Relaxed structures from a DFT study of S substituting for Si at the coincidence interface of Si-terminated CoSi2(111) with N-terminated WC-type TaN(0001)

They can include metastable forms and reference structures, such as a clean host or a free molecule. Learned potentials proposed many of the starting structures, and made any amorphous part.

A periodic cell (Co35N48SSi69Ta36), relaxed in r2SCAN with the first 45 atoms held:
189
Lattice="9.3964 3.255 0 -7.5171 6.51 0 -0.7754 0.2275 25.0582" pbc="T T T"
Ta 1.243 6.477 20.294
Ta -1.62 7.061 20.345
Ta -4.402 7.584 20.32
Ta 0.317 9.251 20.282
Ta 0.34 1.654 20.4
Ta -2.516 2.176 20.389
Ta 5.021 3.206 20.403
Ta 2.19 3.766 20.399
Ta -0.641 4.386 20.411
Ta -3.502 4.877 20.402
Ta -6.312 5.417 20.385
Ta 4.037 5.917 20.4
N -1.221 1.073 21.616
N 5.325 4.849 21.649
N 1.466 8.096 21.562
N -2.223 3.815 21.657
N -5.101 4.271 21.656
N -0.349 6.086 21.668
N -5.903 7.038 21.727
N -1.121 8.677 21.718
N 3.455 2.626 21.77
N 0.604 3.313 21.799
N 2.375 5.402 21.755
N -3.159 6.54 21.75
Si 0.085 7.573 22.545
Si -4.241 7.507 22.83
Si 1.646 4.193 22.98
Si -0.588 0.895 23.198
Si -2.207 4.074 23.346
Si 5.314 4.475 23.313
Si 3.679 7.435 23.266
Co -2.213 6.383 23.612
Co -6.064 6.495 23.664
Co 6.92 2.899 23.793
Co 3.489 3.047 23.754
Co 1.75 6.306 23.801
Co -0.223 3.015 23.899
Co -4.011 3.235 24.411
Si -0.274 5.268 24.539
Si -4.089 5.486 24.519
Si 1.522 8.485 24.531
Si -2.158 1.924 24.7
Si 1.625 2.029 24.684
Si 3.479 5.184 24.723
Si -2.314 8.387 24.719
Si -5.218 6.047 0.993
Si -1.388 6.008 0.987
Si 2.334 6.027 1.034
Si 0.404 9.235 1.048
Si 0.466 2.756 1.11
Si 4.199 2.769 1.095
Si 6.054 5.899 1.454
Co -3.299 4.887 1.695
Co 0.451 4.935 1.787
Co 2.317 8.201 1.764
Co -1.411 1.615 1.901
Co 2.343 1.65 1.87
Co 4.144 4.892 1.939
Co -1.467 8.138 1.871
Si -1.402 3.833 2.637
Si -3.327 7.035 2.626
Si 0.45 7.092 2.589
Si 4.165 7.119 2.626
Si 0.473 0.566 2.657
Si 2.278 3.811 2.677
Si 6.067 3.762 2.698
Si -3.315 4.874 4.091
Si 0.437 4.884 4.122
Si 2.323 8.171 4.112
Si -1.448 1.602 4.2
Si 2.308 1.631 4.171
Si 4.157 4.878 4.222
Si -1.458 8.137 4.172
Co -1.435 3.771 4.932
Co -3.347 7.035 4.912
Co 0.465 7.065 4.867
Co 4.194 7.083 4.91
Co 0.443 0.552 4.977
Co 2.275 3.78 4.987
Co 6.042 3.798 4.976
Si -1.424 5.978 5.575
Si 4.169 2.701 5.733
Si -5.218 5.966 5.745
Si 2.318 5.974 5.685
Si 6.052 5.969 5.717
Si 0.423 9.219 5.675
Si 0.433 2.69 5.793
Si -1.42 3.706 7.206
Si 4.138 7.031 7.191
Si -3.359 7.085 7.183
Si 0.473 7.076 7.153
Si 0.428 0.514 7.262
Si 2.299 3.734 7.268
Si 6.024 3.784 7.253
Co -1.405 5.978 7.825
Co 2.325 5.925 8.004
Co 0.414 9.213 7.972
Co 4.163 2.678 8.09
Co -5.244 5.93 8.14
Co 6.003 5.973 8.074
Co 0.429 2.636 8.249
Si -3.251 4.924 8.336
Si 0.42 4.92 8.552
Si -1.467 8.087 8.748
Si -1.548 1.563 8.785
Si 2.221 8.05 8.818
Si 2.381 1.559 8.915
Si 4.133 4.817 8.866
Si -1.536 5.828 10.091
Si 0.319 9.155 10.191
Si 6.009 5.719 10.32
Si 2.222 5.766 10.299
Si 4.178 2.62 10.4
Co -3.565 4.747 10.434
Si -5.508 5.938 10.393
S 0.475 2.297 10.456
Co 0.284 4.421 10.701
Co -1.502 1.447 11.133
Co -1.414 7.973 11.058
Co 1.938 7.897 11.158
Co 4.148 4.865 11.258
Co 2.392 1.462 11.402
Si -1.836 3.791 11.578
Si -3.311 6.69 11.59
Si 4.111 7.116 11.638
Si 0.178 6.444 11.68
Si 6.04 3.647 11.969
Si 2.066 3.877 12.239
Si -7.495 6.535 12.331
N -1.201 1.067 13.136
N 5.291 4.782 13.137
N -6.054 7.086 13.135
N -1.283 8.761 13.099
N 3.24 2.759 13.209
N 1.596 8.223 13.169
N 0.687 3.346 13.31
N -2.156 3.824 13.257
N -5.036 4.297 13.279
N 2.449 5.307 13.309
N -0.282 6.019 13.276
N -3.156 6.486 13.275
Ta -2.518 2.159 14.494
Ta 4.937 3.22 14.524
Ta -0.626 4.373 14.547
Ta -3.46 4.868 14.534
Ta 4.064 5.92 14.534
Ta 1.279 6.556 14.534
Ta -1.584 7.084 14.507
Ta -4.44 7.599 14.501
Ta 0.275 9.23 14.524
Ta 0.297 1.689 14.555
Ta -6.247 5.424 14.559
Ta 2.169 3.797 14.719
N -1.276 1.099 16.007
N -2.209 3.793 16.007
N -5.024 4.322 16.017
N 5.308 4.868 16.008
N -0.32 5.987 16.003
N -3.153 6.51 15.992
N -5.974 7.068 16.02
N 1.559 8.152 16.009
N -1.278 8.686 15.995
N 3.431 2.689 16.06
N 0.593 3.266 16.082
N 2.505 5.444 16.066
Ta 1.237 6.516 17.441
Ta -1.589 7.053 17.431
Ta -4.404 7.585 17.445
Ta 0.295 9.232 17.425
Ta 0.29 1.633 17.471
Ta -2.525 2.175 17.453
Ta 4.998 3.253 17.458
Ta 2.177 3.796 17.51
Ta -0.655 4.348 17.472
Ta -3.465 4.876 17.457
Ta -6.278 5.425 17.451
Ta 4.064 5.964 17.472
N 1.552 8.139 18.845
N -1.26 1.107 18.881
N 3.443 2.704 18.904
N 0.605 3.269 18.925
N -2.215 3.809 18.917
N -5.042 4.331 18.91
N 5.314 4.867 18.912
N 2.495 5.412 18.896
N -0.343 5.978 18.87
N -3.156 6.497 18.879
N -5.978 7.047 18.894
N -1.268 8.676 18.865

A periodic cell (Co35N48SSi69Ta36), relaxed in r2SCAN with the first 45 atoms held:
189
Lattice="9.3964 3.255 0 -7.5171 6.51 0 -0.7754 0.2275 25.0582" pbc="T T T"
Ta 1.243 6.477 20.294
Ta -1.62 7.061 20.345
Ta -4.402 7.584 20.32
Ta 0.317 9.251 20.282
Ta 0.34 1.654 20.4
Ta -2.516 2.176 20.389
Ta 5.021 3.206 20.403
Ta 2.19 3.766 20.399
Ta -0.641 4.386 20.411
Ta -3.502 4.877 20.402
Ta -6.312 5.417 20.385
Ta 4.037 5.917 20.4
N -1.221 1.073 21.616
N 5.325 4.849 21.649
N 1.466 8.096 21.562
N -2.223 3.815 21.657
N -5.101 4.271 21.656
N -0.349 6.086 21.668
N -5.903 7.038 21.727
N -1.121 8.677 21.718
N 3.455 2.626 21.77
N 0.604 3.313 21.799
N 2.375 5.402 21.755
N -3.159 6.54 21.75
Si 0.085 7.573 22.545
Si -4.241 7.507 22.83
Si 1.646 4.193 22.98
Si -0.588 0.895 23.198
Si -2.207 4.074 23.346
Si 5.314 4.475 23.313
Si 3.679 7.435 23.266
Co -2.213 6.383 23.612
Co -6.064 6.495 23.664
Co 6.92 2.899 23.793
Co 3.489 3.047 23.754
Co 1.75 6.306 23.801
Co -0.223 3.015 23.899
Co -4.011 3.235 24.411
Si -0.274 5.268 24.539
Si -4.089 5.486 24.519
Si 1.522 8.485 24.531
Si -2.158 1.924 24.7
Si 1.625 2.029 24.684
Si 3.479 5.184 24.723
Si -2.314 8.387 24.719
Si -1.387 6.023 0.988
Si 2.339 6.041 1.036
Si -5.218 6.058 0.993
Si 0.465 2.772 1.111
Si 4.2 2.781 1.097
Si 0.406 9.247 1.05
Si 6.062 5.916 1.458
Co -3.297 4.905 1.696
Co 0.452 4.956 1.788
Co 2.319 8.215 1.77
Co -1.408 1.628 1.907
Co 2.339 1.663 1.871
Co 4.154 4.907 1.942
Co -1.465 8.158 1.876
Si -1.398 3.851 2.632
Si -3.326 7.058 2.622
Si 0.452 7.114 2.602
Si 4.17 7.138 2.625
Si 0.472 0.582 2.672
Si 2.281 3.83 2.664
Si 6.072 3.783 2.722
Si -3.309 4.907 4.086
Si 0.444 4.917 4.124
Si 2.33 8.199 4.119
Si -1.447 1.622 4.208
Si 2.301 1.659 4.173
Si 4.177 4.907 4.224
Si -1.451 8.178 4.179
Co -1.434 3.795 4.922
Co -3.346 7.076 4.907
Co 0.466 7.11 4.887
Co 4.212 7.118 4.909
Co 0.435 0.577 5.002
Co 2.289 3.812 4.966
Co 6.051 3.827 5.022
Si -1.428 6.006 5.535
Si -5.215 6.004 5.743
Si 2.329 6.011 5.661
Si 6.062 6 5.745
Si 0.428 9.261 5.748
Si 0.438 2.727 5.784
Si 4.171 2.738 5.751
Si -1.429 3.747 7.196
Si 2.315 3.782 7.237
Si -3.379 7.137 7.179
Si 0.49 7.125 7.17
Si 4.171 7.084 7.185
Si 0.415 0.576 7.301
Si 6.035 3.826 7.306
Co -1.42 6.016 7.763
Co 2.368 5.97 7.96
Co 4.136 2.727 8.137
Co -5.227 5.994 8.131
Co 6.012 6.016 8.136
Co 0.414 9.24 8.086
Co 0.443 2.734 8.228
Si -3.249 4.978 8.341
Si 0.433 4.982 8.462
Si -1.515 8.077 8.695
Si -1.492 1.666 8.812
Si 2.305 8.073 8.775
Si 4.131 4.862 8.905
Si 2.316 1.623 8.964
Si -1.51 5.813 10.048
Si 2.226 5.833 10.254
S 0.289 9.085 10.269
Si 4.143 2.658 10.436
Co -3.512 4.721 10.437
Si 5.963 5.706 10.394
Si -5.46 6.013 10.404
Si 0.406 2.288 10.511
Co 0.337 4.495 10.57
Co -1.443 7.943 10.979
Co -1.573 1.341 11.132
Co 1.992 7.963 11.094
Co 4.045 4.936 11.417
Co 2.434 1.545 11.54
Si -1.69 3.692 11.564
Si -3.248 6.667 11.582
Si 4.105 7.178 11.636
Si 0.198 6.415 11.668
Si 5.935 3.634 11.993
Si 1.876 3.827 12.179
Si -7.432 6.624 12.291
N 1.607 8.26 13.136
N -1.289 8.763 13.085
N -1.204 1.044 13.154
N 3.233 2.699 13.216
N -2.137 3.801 13.236
N 5.274 4.783 13.163
N 2.465 5.261 13.205
N -6.04 7.095 13.198
N -5.026 4.311 13.282
N -0.287 6.018 13.264
N -3.15 6.47 13.272
N 0.653 3.297 13.368
Ta -2.514 2.155 14.494
Ta 4.932 3.209 14.532
Ta -3.453 4.857 14.526
Ta 4.059 5.911 14.519
Ta 1.283 6.542 14.502
Ta -1.586 7.081 14.502
Ta -4.439 7.585 14.521
Ta 0.279 9.216 14.506
Ta 0.287 1.673 14.592
Ta -0.628 4.372 14.557
Ta -6.253 5.407 14.559
Ta 2.172 3.786 14.694
N -1.282 1.09 16.013
N -2.206 3.785 16.008
N -5.022 4.314 16.012
N 5.303 4.864 16.006
N 2.505 5.436 16.044
N -0.318 5.985 15.998
N -3.15 6.501 15.995
N -5.975 7.056 16.033
N 1.557 8.141 15.999
N -1.28 8.68 15.996
N 3.426 2.683 16.057
N 0.598 3.263 16.088
Ta 1.237 6.511 17.43
Ta -1.587 7.048 17.429
Ta 0.293 9.225 17.421
Ta 0.289 1.629 17.48
Ta -2.527 2.17 17.453
Ta 4.997 3.249 17.459
Ta 2.176 3.794 17.504
Ta -0.654 4.344 17.474
Ta -3.465 4.871 17.455
Ta -6.279 5.417 17.451
Ta 4.062 5.959 17.465
Ta -4.404 7.579 17.45
N 1.551 8.134 18.843
N -1.262 1.103 18.882
N 3.443 2.704 18.904
N 0.606 3.268 18.927
N -2.216 3.806 18.917
N -5.043 4.327 18.909
N 5.313 4.865 18.912
N 2.494 5.41 18.893
N -0.341 5.977 18.869
N -3.155 6.493 18.88
N -5.978 7.042 18.897
N -1.268 8.673 18.864

A periodic cell (Co35N48SSi69Ta36), relaxed in r2SCAN with the first 45 atoms held:
189
Lattice="9.3964 3.255 0 -7.5171 6.51 0 -0.7754 0.2275 25.0582" pbc="T T T"
Ta 1.243 6.477 20.294
Ta -1.62 7.061 20.345
Ta -4.402 7.584 20.32
Ta 0.317 9.251 20.282
Ta 0.34 1.654 20.4
Ta -2.516 2.176 20.389
Ta 5.021 3.206 20.403
Ta 2.19 3.766 20.399
Ta -0.641 4.386 20.411
Ta -3.502 4.877 20.402
Ta -6.312 5.417 20.385
Ta 4.037 5.917 20.4
N -1.221 1.073 21.616
N 5.325 4.849 21.649
N 1.466 8.096 21.562
N -2.223 3.815 21.657
N -5.101 4.271 21.656
N -0.349 6.086 21.668
N -5.903 7.038 21.727
N -1.121 8.677 21.718
N 3.455 2.626 21.77
N 0.604 3.313 21.799
N 2.375 5.402 21.755
N -3.159 6.54 21.75
Si 0.085 7.573 22.545
Si -4.241 7.507 22.83
Si 1.646 4.193 22.98
Si -0.588 0.895 23.198
Si -2.207 4.074 23.346
Si 5.314 4.475 23.313
Si 3.679 7.435 23.266
Co -2.213 6.383 23.612
Co -6.064 6.495 23.664
Co 6.92 2.899 23.793
Co 3.489 3.047 23.754
Co 1.75 6.306 23.801
Co -0.223 3.015 23.899
Co -4.011 3.235 24.411
Si -0.274 5.268 24.539
Si -4.089 5.486 24.519
Si 1.522 8.485 24.531
Si -2.158 1.924 24.7
Si 1.625 2.029 24.684
Si 3.479 5.184 24.723
Si -2.314 8.387 24.719
Si -1.375 6.018 0.987
Si 2.352 6.036 1.034
Si -5.204 6.06 0.992
Si 0.417 9.243 1.048
Si 0.478 2.764 1.11
Si 4.211 2.782 1.094
Si 6.082 5.916 1.458
Co -3.284 4.907 1.7
Co 0.471 4.944 1.782
Co 2.335 8.21 1.763
Co -1.394 1.62 1.907
Co 2.358 1.663 1.869
Co 4.171 4.908 1.939
Co -1.455 8.154 1.873
Si -1.381 3.847 2.624
Si -3.311 7.058 2.64
Si 0.467 7.105 2.574
Si 4.189 7.135 2.625
Si 0.494 0.577 2.659
Si 2.304 3.825 2.673
Si 6.085 3.777 2.718
Si -3.284 4.906 4.09
Si 0.477 4.898 4.115
Si 2.361 8.191 4.11
Si -1.424 1.612 4.206
Si 2.336 1.657 4.167
Si 4.2 4.903 4.22
Si -1.432 8.167 4.171
Co 0.496 7.09 4.841
Co -1.402 3.788 4.908
Co -3.323 7.076 4.937
Co 4.243 7.109 4.911
Co 0.477 0.57 4.979
Co 2.325 3.803 4.987
Co 6.065 3.814 5.017
Si -1.389 5.996 5.523
Si 2.357 6.01 5.652
Si 6.099 5.991 5.731
Si 0.461 9.24 5.679
Si 0.47 2.717 5.772
Si 4.2 2.734 5.786
Si -5.185 5.991 5.754
Si 0.521 7.113 7.125
Si -1.377 3.731 7.181
Si -3.338 7.136 7.206
Si 4.206 7.061 7.188
Si 0.455 0.555 7.267
Si 2.354 3.789 7.259
Si 6.061 3.815 7.301
Co -1.373 6.012 7.748
Co 2.378 5.991 7.953
Co 0.459 9.235 7.98
Co -3.31 2.75 8.11
Co 0.474 2.723 8.215
Co 4.164 2.714 8.23
Co -5.197 5.95 8.165
Si -3.193 4.96 8.3
Si 0.467 4.978 8.478
Si -1.392 8.079 8.672
Si -1.433 1.579 8.842
Si 4.177 4.934 8.823
Si 2.263 8.084 8.832
Si 2.301 1.571 8.853
Si -1.504 5.828 10.026
Si 0.321 9.085 10.222
Si 2.252 5.822 10.259
Co -3.518 4.694 10.387
Si 6.042 5.684 10.351
Si -5.46 5.982 10.433
Si 0.511 2.318 10.503
S 4.11 2.66 10.486
Co 0.343 4.538 10.6
Co -1.559 7.973 10.967
Co -1.46 1.405 11.156
Co 2.03 7.915 11.162
Co 4.157 4.894 11.297
Co 2.496 1.532 11.612
Si -1.713 3.752 11.563
Si -3.269 6.531 11.595
Si 0.16 6.549 11.648
Si 4.172 7.101 11.637
Si 6.17 3.676 12.071
Si 1.855 3.882 12.225
Si -7.45 6.6 12.255
N -1.234 1.049 13.142
N 5.288 4.772 13.135
N 1.608 8.252 13.149
N -1.309 8.748 13.088
N 3.204 2.728 13.197
N -2.151 3.811 13.238
N -0.293 6.041 13.244
N -6.056 7.108 13.166
N -5.028 4.29 13.282
N 2.434 5.279 13.257
N -3.158 6.463 13.282
N 0.637 3.307 13.375
Ta -2.526 2.163 14.503
Ta 4.921 3.212 14.525
Ta -3.464 4.858 14.536
Ta 4.052 5.908 14.521
Ta 1.272 6.542 14.509
Ta -1.592 7.086 14.502
Ta -4.45 7.592 14.517
Ta 0.275 9.218 14.514
Ta 0.277 1.674 14.588
Ta -0.64 4.379 14.556
Ta -6.256 5.412 14.555
Ta 2.157 3.786 14.712
N -1.288 1.091 16.013
N -2.213 3.789 16.011
N -5.031 4.314 16.013
N 5.297 4.864 16.007
N -0.326 5.99 15.999
N -3.158 6.504 15.994
N -5.981 7.059 16.027
N 1.554 8.146 15.998
N -1.287 8.684 15.994
N 3.421 2.684 16.056
N 0.586 3.263 16.091
N 2.497 5.437 16.053
Ta 1.232 6.513 17.433
Ta -1.593 7.05 17.43
Ta -4.408 7.58 17.45
Ta 0.289 9.227 17.423
Ta 0.284 1.629 17.48
Ta -2.531 2.171 17.455
Ta 4.993 3.25 17.458
Ta 2.172 3.794 17.509
Ta -0.659 4.346 17.475
Ta -3.47 4.872 17.458
Ta -6.283 5.419 17.451
Ta 4.057 5.96 17.467
N 1.548 8.136 18.843
N -1.265 1.105 18.883
N 3.441 2.703 18.904
N 0.602 3.268 18.927
N -2.219 3.807 18.918
N -5.045 4.328 18.909
N 5.31 4.865 18.912
N 2.492 5.41 18.894
N -0.344 5.978 18.87
N -3.158 6.494 18.88
N -5.98 7.043 18.896
N -1.271 8.675 18.864

A periodic cell (Co35N48SSi69Ta36), relaxed in r2SCAN with the first 45 atoms held:
189
Lattice="9.3964 3.255 0 -7.5171 6.51 0 -0.7754 0.2275 25.0582" pbc="T T T"
Ta 1.243 6.477 20.294
Ta -1.62 7.061 20.345
Ta -4.402 7.584 20.32
Ta 0.317 9.251 20.282
Ta 0.34 1.654 20.4
Ta -2.516 2.176 20.389
Ta 5.021 3.206 20.403
Ta 2.19 3.766 20.399
Ta -0.641 4.386 20.411
Ta -3.502 4.877 20.402
Ta -6.312 5.417 20.385
Ta 4.037 5.917 20.4
N -1.221 1.073 21.616
N 5.325 4.849 21.649
N 1.466 8.096 21.562
N -2.223 3.815 21.657
N -5.101 4.271 21.656
N -0.349 6.086 21.668
N -5.903 7.038 21.727
N -1.121 8.677 21.718
N 3.455 2.626 21.77
N 0.604 3.313 21.799
N 2.375 5.402 21.755
N -3.159 6.54 21.75
Si 0.085 7.573 22.545
Si -4.241 7.507 22.83
Si 1.646 4.193 22.98
Si -0.588 0.895 23.198
Si -2.207 4.074 23.346
Si 5.314 4.475 23.313
Si 3.679 7.435 23.266
Co -2.213 6.383 23.612
Co -6.064 6.495 23.664
Co 6.92 2.899 23.793
Co 3.489 3.047 23.754
Co 1.75 6.306 23.801
Co -0.223 3.015 23.899
Co -4.011 3.235 24.411
Si -0.274 5.268 24.539
Si -4.089 5.486 24.519
Si 1.522 8.485 24.531
Si -2.158 1.924 24.7
Si 1.625 2.029 24.684
Si 3.479 5.184 24.723
Si -2.314 8.387 24.719
Si -1.398 6.035 0.991
Si -5.227 6.075 0.992
Si 2.325 6.056 1.034
Si 0.396 9.264 1.049
Si 0.456 2.792 1.107
Si 4.193 2.798 1.096
Si 6.031 5.946 1.459
Co -3.316 4.93 1.704
Co 0.439 4.97 1.789
Co 2.307 8.232 1.768
Co -1.433 1.657 1.89
Co 2.332 1.687 1.867
Co 4.133 4.926 1.94
Co -1.472 8.175 1.874
Si 0.455 0.61 2.638
Si -1.42 3.877 2.634
Si -3.339 7.084 2.618
Si 0.442 7.128 2.601
Si 4.149 7.156 2.64
Si 6.053 3.806 2.706
Si 2.264 3.853 2.676
Si -3.341 4.949 4.092
Si 0.415 4.949 4.125
Si 2.307 8.236 4.117
Si -1.487 1.679 4.187
Si 2.282 1.711 4.168
Si 4.141 4.952 4.222
Si -1.461 8.214 4.176
Co 0.398 0.639 4.942
Co -1.473 3.842 4.923
Co -3.359 7.128 4.898
Co 0.453 7.129 4.888
Co 4.182 7.15 4.93
Co 2.258 3.863 4.985
Co 6.019 3.876 4.996
Si -1.456 6.046 5.549
Si 4.147 2.79 5.748
Si 2.306 6.05 5.717
Si -5.247 6.065 5.689
Si 0.407 9.299 5.678
Si 0.395 2.784 5.776
Si 6.032 6.042 5.759
Si 0.351 0.67 7.24
Si -1.489 3.822 7.199
Si 4.139 7.149 7.206
Si -3.42 7.214 7.178
Si 0.451 7.174 7.163
Si 2.278 3.845 7.254
Si 6.017 3.891 7.274
Co -1.493 6.105 7.782
Co -5.306 6.111 8.006
Co 0.373 9.305 7.982
Co 4.116 2.805 8.134
Co 2.335 6.038 8.058
Co -3.377 2.829 8.171
Co 0.397 2.804 8.224
Si 0.327 5.028 8.424
Si -3.363 5.079 8.384
Si 2.242 8.239 8.731
Si 4.188 4.919 8.818
Si -1.509 8.181 8.763
Si -1.496 1.639 8.868
Si 2.283 1.687 8.944
Si -1.465 5.896 10.062
Si 0.366 9.109 10.221
S 2.308 5.798 10.256
Si -5.355 5.983 10.283
Si 4.144 2.692 10.42
Si 6.005 5.72 10.426
Si 0.41 2.39 10.518
Co -3.355 4.705 10.481
Co 0.443 4.638 10.582
Co 2.106 7.858 11.065
Co -1.475 8.025 11.076
Co -1.512 1.385 11.194
Co 2.439 1.525 11.45
Co 4.022 5.022 11.486
Si -1.587 3.733 11.58
Si -3.255 6.647 11.598
Si 0.166 6.572 11.711
Si 4.309 7.264 11.653
Si 5.999 3.641 11.972
Si 1.913 3.743 12.221
Si -7.458 6.556 12.253
N 5.279 4.769 13.139
N 1.615 8.217 13.129
N -1.295 8.745 13.097
N -1.202 1.034 13.168
N 3.236 2.685 13.217
N -2.108 3.8 13.243
N 2.487 5.243 13.186
N -6.058 7.063 13.163
N -4.999 4.322 13.31
N -0.287 6.016 13.268
N -3.157 6.467 13.287
N 0.658 3.277 13.378
Ta -2.509 2.147 14.492
Ta 4.933 3.201 14.528
Ta -3.432 4.85 14.543
Ta 4.069 5.903 14.516
Ta 1.292 6.524 14.506
Ta -1.585 7.071 14.514
Ta -4.44 7.577 14.518
Ta 0.282 9.2 14.508
Ta 0.292 1.649 14.584
Ta -0.614 4.364 14.566
Ta -6.25 5.398 14.558
Ta 2.175 3.78 14.704
N -1.28 1.081 16.009
N -2.197 3.777 16.014
N -5.016 4.308 16.015
N 5.308 4.858 16.003
N 2.511 5.431 16.044
N -0.314 5.978 16.006
N -3.147 6.495 16.001
N -5.974 7.046 16.03
N 1.56 8.13 16
N -1.277 8.673 15.995
N 3.43 2.676 16.057
N 0.601 3.251 16.09
Ta 1.24 6.505 17.433
Ta -1.585 7.044 17.433
Ta 0.296 9.219 17.422
Ta 0.292 1.622 17.478
Ta -2.523 2.164 17.453
Ta 5 3.244 17.458
Ta 2.18 3.788 17.507
Ta -0.65 4.338 17.477
Ta -3.461 4.866 17.46
Ta -6.276 5.412 17.451
Ta 4.066 5.954 17.466
Ta -4.402 7.574 17.45
N 1.552 8.131 18.843
N -1.26 1.1 18.881
N 3.444 2.701 18.904
N 0.608 3.264 18.927
N -2.214 3.803 18.918
N -5.041 4.324 18.91
N 5.314 4.862 18.911
N 2.496 5.407 18.893
N -0.339 5.974 18.87
N -3.155 6.491 18.881
N -5.976 7.039 18.897
N -1.267 8.671 18.865

A periodic cell (Co35N48SSi69Ta36), relaxed in r2SCAN with the first 45 atoms held:
189
Lattice="9.3964 3.255 0 -7.5171 6.51 0 -0.7754 0.2275 25.0582" pbc="T T T"
Ta 1.243 6.477 20.294
Ta -1.62 7.061 20.345
Ta -4.402 7.584 20.32
Ta 0.317 9.251 20.282
Ta 0.34 1.654 20.4
Ta -2.516 2.176 20.389
Ta 5.021 3.206 20.403
Ta 2.19 3.766 20.399
Ta -0.641 4.386 20.411
Ta -3.502 4.877 20.402
Ta -6.312 5.417 20.385
Ta 4.037 5.917 20.4
N -1.221 1.073 21.616
N 5.325 4.849 21.649
N 1.466 8.096 21.562
N -2.223 3.815 21.657
N -5.101 4.271 21.656
N -0.349 6.086 21.668
N -5.903 7.038 21.727
N -1.121 8.677 21.718
N 3.455 2.626 21.77
N 0.604 3.313 21.799
N 2.375 5.402 21.755
N -3.159 6.54 21.75
Si 0.085 7.573 22.545
Si -4.241 7.507 22.83
Si 1.646 4.193 22.98
Si -0.588 0.895 23.198
Si -2.207 4.074 23.346
Si 5.314 4.475 23.313
Si 3.679 7.435 23.266
Co -2.213 6.383 23.612
Co -6.064 6.495 23.664
Co 6.92 2.899 23.793
Co 3.489 3.047 23.754
Co 1.75 6.306 23.801
Co -0.223 3.015 23.899
Co -4.011 3.235 24.411
Si -0.274 5.268 24.539
Si -4.089 5.486 24.519
Si 1.522 8.485 24.531
Si -2.158 1.924 24.7
Si 1.625 2.029 24.684
Si 3.479 5.184 24.723
Si -2.314 8.387 24.719
Si -1.395 6.021 0.989
Si 2.33 6.037 1.035
Si -5.221 6.057 0.993
Si 0.461 2.769 1.11
Si 4.196 2.783 1.095
Si 0.401 9.246 1.051
Si 6.045 5.917 1.457
Co -3.307 4.904 1.702
Co 0.441 4.948 1.788
Co 2.315 8.209 1.77
Co -1.422 1.632 1.899
Co 2.339 1.663 1.867
Co 4.141 4.907 1.94
Co -1.473 8.156 1.875
Si 0.466 0.582 2.644
Si -1.412 3.849 2.645
Si -3.334 7.054 2.626
Si 0.443 7.106 2.588
Si 4.161 7.132 2.641
Si 2.27 3.828 2.666
Si 6.059 3.781 2.712
Si -3.321 4.903 4.095
Si 0.421 4.91 4.126
Si 2.321 8.192 4.122
Si -1.472 1.636 4.199
Si 2.297 1.66 4.169
Si 4.157 4.907 4.222
Si -1.474 8.171 4.177
Co -1.456 3.799 4.944
Co -3.359 7.064 4.91
Co 0.443 7.095 4.862
Co 4.206 7.104 4.937
Co 0.419 0.592 4.95
Co 2.272 3.816 4.966
Co 6.028 3.83 5.003
Si -1.446 6.006 5.586
Si 4.153 2.727 5.74
Si -5.239 6.006 5.727
Si 2.304 6.014 5.657
Si 0.418 9.251 5.675
Si 0.417 2.735 5.785
Si 6.052 5.993 5.775
Si 0.431 7.115 7.146
Si 0.392 0.587 7.239
Si -1.46 3.767 7.225
Si 2.3 3.79 7.241
Si -3.406 7.111 7.191
Si 4.17 7.073 7.223
Si 6.009 3.817 7.283
Co -1.477 6.014 7.839
Co 2.31 5.999 7.949
Co 0.389 9.245 7.97
Co 4.129 2.704 8.102
Co -5.3 6.01 8.072
Co 0.44 2.739 8.227
Co 6.057 5.981 8.182
Si -3.348 4.992 8.466
Si 0.403 4.986 8.478
Si -1.414 1.569 8.809
Si 4.097 4.863 8.788
Si -1.496 8.111 8.755
Si 2.223 8.106 8.814
Si 2.319 1.611 8.953
Si -1.482 5.805 10.098
Si 0.31 9.15 10.189
Si 2.281 5.842 10.256
Si -5.376 5.931 10.347
Si 4.177 2.636 10.405
S 6.143 5.734 10.371
Si 0.451 2.307 10.508
Co 0.428 4.516 10.6
Co -3.421 4.622 10.598
Co 4.249 4.927 11.11
Co -1.413 7.943 11.055
Co -1.53 1.409 11.189
Co 1.936 7.932 11.171
Co 2.419 1.465 11.482
Si -1.49 3.728 11.624
Si -3.252 6.661 11.587
Si 4.013 7.146 11.65
Si 0.228 6.447 11.693
Si 5.994 3.558 12.001
Si 2.033 3.874 12.202
Si -7.452 6.619 12.262
N 5.311 4.764 13.12
N -1.283 8.72 13.123
N -1.204 1.053 13.16
N 3.243 2.741 13.185
N -2.127 3.803 13.222
N -6.041 7.089 13.166
N 1.605 8.255 13.16
N 0.682 3.318 13.346
N -5.033 4.295 13.27
N 2.447 5.307 13.296
N -0.283 6.02 13.279
N -3.148 6.482 13.275
Ta -2.514 2.154 14.485
Ta 4.938 3.215 14.527
Ta -3.451 4.859 14.518
Ta 4.068 5.91 14.518
Ta 1.282 6.544 14.53
Ta -1.586 7.078 14.517
Ta -4.439 7.595 14.507
Ta 0.284 9.221 14.522
Ta 0.299 1.679 14.576
Ta -0.62 4.371 14.557
Ta -6.247 5.415 14.555
Ta 2.17 3.793 14.707
N -1.276 1.095 16.009
N -2.206 3.788 16.005
N -5.02 4.317 16.01
N 5.309 4.864 16.003
N -0.317 5.984 16.009
N -3.152 6.501 15.991
N -5.971 7.061 16.025
N 1.563 8.147 16.006
N -1.277 8.682 15.999
N 3.43 2.685 16.057
N 0.598 3.263 16.088
N 2.506 5.438 16.058
Ta -6.275 5.42 17.45
Ta 1.239 6.513 17.44
Ta -1.587 7.049 17.433
Ta -4.402 7.581 17.447
Ta 0.296 9.228 17.425
Ta 0.292 1.63 17.476
Ta -2.524 2.172 17.451
Ta 4.999 3.251 17.458
Ta 2.179 3.794 17.508
Ta -0.653 4.345 17.475
Ta -3.463 4.872 17.453
Ta 4.065 5.961 17.466
N 1.553 8.137 18.845
N -1.261 1.105 18.881
N 3.444 2.703 18.904
N 0.606 3.268 18.927
N -2.215 3.807 18.916
N -5.041 4.328 18.908
N 5.314 4.866 18.911
N 2.496 5.41 18.895
N -0.342 5.976 18.871
N -3.156 6.493 18.879
N -5.976 7.044 18.895
N -1.268 8.675 18.865
